Relaxed structures: Im-3m Li(100) on Fm-3m Rh(100)

5 cells of Li(100) on 8 of Rh(100), with [012] along [001]; the film is strained by −2.3% and −2.3% in the plane and +4.6% along its normal. The learned potential PET-MAD placed the film on the substrate, for up to three pairs of terminations. DFT then relaxed up to 6 Å on each side of the interface, with the rest of the substrate held and the rest of the film rigid, and the same atoms of each slab alone.

The interface (Li35Rh56), relaxed in r2SCAN+rVV10:
91
Lattice="5.3662 5.3662 0 -5.3662 5.3662 0 0 0 38.4" pbc="T T F"
Rh -2.678 2.68 7.604
Rh 0.005 2.68 7.604
Rh -5.361 5.363 7.604
Rh -2.678 5.363 7.604
Rh 0.005 5.363 7.604
Rh 2.688 5.363 7.604
Rh -2.678 8.046 7.604
Rh 0.005 8.046 7.604
Rh -1.34 1.339 9.412
Rh -4.023 4.023 9.412
Rh -1.34 4.022 9.412
Rh 1.343 4.023 9.412
Rh -4.023 6.706 9.412
Rh -1.34 6.706 9.412
Rh 1.343 6.706 9.412
Rh -1.34 9.389 9.412
Rh 0.001 0 11.305
Rh -2.683 2.683 11.305
Rh 0.001 2.683 11.305
Rh 2.684 2.683 11.305
Rh -2.683 5.366 11.305
Rh 0.001 5.366 11.305
Rh 2.684 5.366 11.305
Rh 0.001 8.049 11.305
Rh -1.342 1.342 13.2
Rh 1.342 1.342 13.2
Rh -4.025 4.025 13.2
Rh -1.342 4.025 13.2
Rh 1.342 4.025 13.2
Rh 4.025 4.025 13.2
Rh -1.342 6.708 13.2
Rh 1.342 6.708 13.2
Rh 0 0 15.09
Rh -0.001 2.684 15.092
Rh -2.684 5.366 15.093
Rh 0.002 5.366 15.094
Rh 2.683 5.366 15.091
Rh -2.683 8.047 15.091
Rh 0 8.049 15.09
Rh 2.683 8.048 15.093
Rh 1.342 1.342 16.997
Rh -1.348 4.024 16.995
Rh 1.346 4.025 16.998
Rh 4.023 4.028 16.994
Rh -1.344 6.707 16.994
Rh 1.348 6.712 17.006
Rh 4.018 6.704 17.001
Rh 1.344 9.384 16.998
Rh 0.004 2.68 18.813
Rh -5.358 5.361 18.826
Rh -2.688 5.375 18.833
Rh -0.007 5.366 18.812
Rh 2.684 5.353 18.843
Rh -2.679 8.04 18.834
Rh -0.013 8.053 18.827
Rh -2.68 2.695 18.851
Li -1.308 1.316 20.591
Li 1.315 3.96 20.618
Li -1.299 4.085 20.638
Li 1.302 6.725 20.57
Li 1.337 1.361 20.748
Li -1.328 9.373 20.739
Li 1.307 9.415 20.701
Li -1.342 6.683 20.757
Li -2.417 2.678 22.705
Li 2.212 5.383 22.764
Li -0.5 0.551 23.475
Li 0.308 7.505 23.452
Li -3.045 5.237 23.586
Li -2.508 8.16 23.569
Li -0.092 4.003 23.696
Li 0.99 1.866 25.55
Li -2.229 2.939 25.55
Li 2.064 5.086 25.55
Li -1.156 6.159 25.55
Li -0.083 9.379 25.55
Li -0.084 4.014 27.313
Li -3.303 5.088 27.313
Li 4.209 6.161 27.313
Li 0.99 7.234 27.313
Li -2.23 8.308 27.313
Li 0.991 1.872 29.091
Li -2.228 2.945 29.091
Li 2.064 5.091 29.091
Li -1.155 6.165 29.091
Li -0.082 9.385 29.091
Li -0.082 4.018 31.014
Li -3.302 5.091 31.014
Li 4.211 6.164 31.014
Li 0.991 7.238 31.014
Li -2.229 8.311 31.014

The strained slab of Im-3m Li(100) alone (Li35), relaxed in r2SCAN+rVV10:
35
Lattice="5.3662 5.3662 0 -5.3662 5.3662 0 0 0 24" pbc="T T F"
Li 2.942 2.952 6.303
Li -0.278 4.024 6.304
Li -3.498 5.098 6.301
Li 4.015 6.172 6.303
Li 0.796 7.245 6.303
Li 0.795 1.876 8.355
Li -2.426 2.951 8.356
Li 1.869 5.098 8.355
Li -1.352 6.17 8.355
Li -0.277 9.391 8.355
Li 2.941 2.95 10.255
Li -0.278 4.023 10.255
Li -3.498 5.097 10.257
Li 4.014 6.17 10.257
Li 0.794 7.243 10.257
Li 0.794 1.876 11.996
Li -2.425 2.949 11.996
Li 1.868 5.096 11.996
Li -1.352 6.169 11.996
Li -0.279 9.389 11.996
Li 2.94 2.951 13.759
Li -0.28 4.024 13.759
Li -3.499 5.098 13.759
Li 4.013 6.171 13.759
Li 0.793 7.244 13.759
Li 0.795 1.882 15.537
Li -2.425 2.955 15.537
Li 1.868 5.101 15.537
Li -1.351 6.175 15.537
Li -0.278 9.394 15.537
Li 2.941 2.955 17.461
Li -0.279 4.028 17.461
Li -3.498 5.101 17.461
Li 4.014 6.174 17.461
Li 0.795 7.247 17.461
